Relaxed structures from a DFT study of a free-standing (001) film of 6 cation layers cut from tetragonal (P42/nmc) Hf0.5Zr0.5O2; indexed on a 3.6 × 3.6 × 5.2 Å cell, Hf and Zr in alternate planes, with 1 HCl taken up on each face per 26 Å² cell

They can include metastable forms, forms that only their symmetry keeps from distorting, and reference structures, such as a clean host or a free molecule. Many lattices were held, and may come from another functional. Learned potentials proposed many of the starting structures, and made any amorphous part.

A film (2 Cl, 2 H, 6 Hf, 24 O and 6 Zr atoms), relaxed in r2SCAN+rVV10:
40
Lattice="5.0628 0 0 0 5.0632 0 0 0 31.2" pbc="T T F"
Cl 3.508 1.661 6.977
H 0.599 0.92 7.195
O 0.972 1.093 8.07
O 4.122 4.115 8.221
Zr 2.652 0.115 8.899
Hf 4.977 2.603 9.131
O 1.628 3.587 9.616
O 3.712 1.285 10.173
O 1.156 1.302 10.596
O 4.123 3.711 10.824
Zr 2.413 2.641 11.509
Hf 4.93 0.246 11.802
O 1.55 4.247 12.388
O 3.668 1.57 12.811
O 1.133 1.595 13.18
O 4.031 4.168 13.445
Zr 2.405 0.226 14.146
Hf 4.893 2.606 14.435
O 1.217 3.962 15.129
O 3.799 1.162 15.429
O 1.266 1.374 15.771
O 3.849 3.637 16.071
Hf 0.172 4.993 16.765
Zr 2.66 2.31 17.054
O 1.035 3.431 17.756
O 3.932 0.94 18.019
O 1.397 0.966 18.389
O 3.515 3.351 18.812
Hf 0.135 2.289 19.399
Zr 2.651 4.957 19.69
O 0.942 3.887 20.377
O 3.909 1.233 20.603
O 1.352 1.251 21.027
O 3.436 4.011 21.584
Hf 0.088 4.996 22.07
Zr 2.412 2.421 22.302
O 0.942 3.484 22.98
O 4.093 1.442 23.129
H 4.466 1.617 24.004
Cl 1.556 0.874 24.223

A film (2 Cl, 2 H, 6 Hf, 24 O and 6 Zr atoms), relaxed in r2SCAN+rVV10:
40
Lattice="5.0628 0 0 0 5.0632 0 0 0 32.2" pbc="T T F"
Cl 3.311 1.492 7.005
H 0.599 2.239 7.445
O 0.849 2.346 8.371
O 3.243 4.3 9.089
Zr 2.396 1.042 9.236
Hf 4.846 3.426 9.765
O 0.839 0.02 9.985
O 3.783 1.765 10.609
O 1.319 2.315 10.932
O 4.296 4.079 11.707
Hf 0.222 0.803 11.915
Zr 2.727 2.973 12.334
O 1.726 4.72 12.613
O 3.846 1.407 13.32
O 1.212 1.936 13.569
O 3.331 3.677 14.307
Zr 2.326 0.364 14.564
Hf 4.854 2.557 14.995
O 0.805 4.296 15.267
O 3.764 1.002 15.986
O 1.289 1.526 16.214
O 4.248 3.296 16.932
Hf 0.199 5.034 17.204
Zr 2.728 2.164 17.635
O 1.722 3.914 17.892
O 3.841 0.593 18.63
O 1.207 1.122 18.88
O 3.328 2.871 19.585
Zr 2.326 4.618 19.865
Hf 4.83 1.725 20.285
O 0.758 3.512 20.493
O 3.734 0.213 21.267
O 1.27 0.763 21.591
O 4.213 2.508 22.213
Hf 0.207 4.165 22.435
Zr 2.656 1.486 22.964
O 1.809 3.291 23.112
O 4.204 0.182 23.828
H 4.458 0.292 24.753
Cl 1.742 1.035 25.195

A film (2 Cl, 2 H, 6 Hf, 24 O and 6 Zr atoms), relaxed in r2SCAN+rVV10:
40
Lattice="5.0628 0 0 0 5.0632 0 0 0 32.1" pbc="T T F"
Cl 1.74 4.324 6.987
H 2.033 1.225 7.844
O 4.276 2.652 8.272
O 1.913 1.593 8.737
Zr 2.819 3.621 9.045
Hf 0.109 1.632 9.688
O 4.095 5.003 9.884
O 1.283 3.24 10.58
O 3.789 2.658 10.909
O 0.945 0.801 11.451
Hf 4.85 4.236 11.827
Zr 2.294 2.057 12.267
O 3.471 0.406 12.63
O 1.197 3.619 13.257
O 3.81 3.123 13.527
O 1.563 1.272 14.119
Zr 2.733 4.695 14.502
Hf 0.191 2.498 14.937
O 4.108 0.853 15.323
O 1.275 4.046 15.915
O 3.774 3.558 16.184
O 0.941 1.688 16.777
Hf 4.858 0.043 17.163
Zr 2.315 2.909 17.598
O 3.485 1.269 17.981
O 1.239 4.481 18.572
O 3.852 3.985 18.843
O 1.577 2.135 19.47
Zr 2.755 0.484 19.832
Hf 0.199 3.368 20.272
O 4.103 1.739 20.649
O 1.259 4.946 21.191
O 3.766 4.364 21.52
O 0.954 2.601 22.216
Hf 4.939 0.908 22.412
Zr 2.23 3.983 23.054
O 3.135 0.948 23.362
O 0.773 4.952 23.827
H 3.016 1.316 24.256
Cl 3.308 3.281 25.113
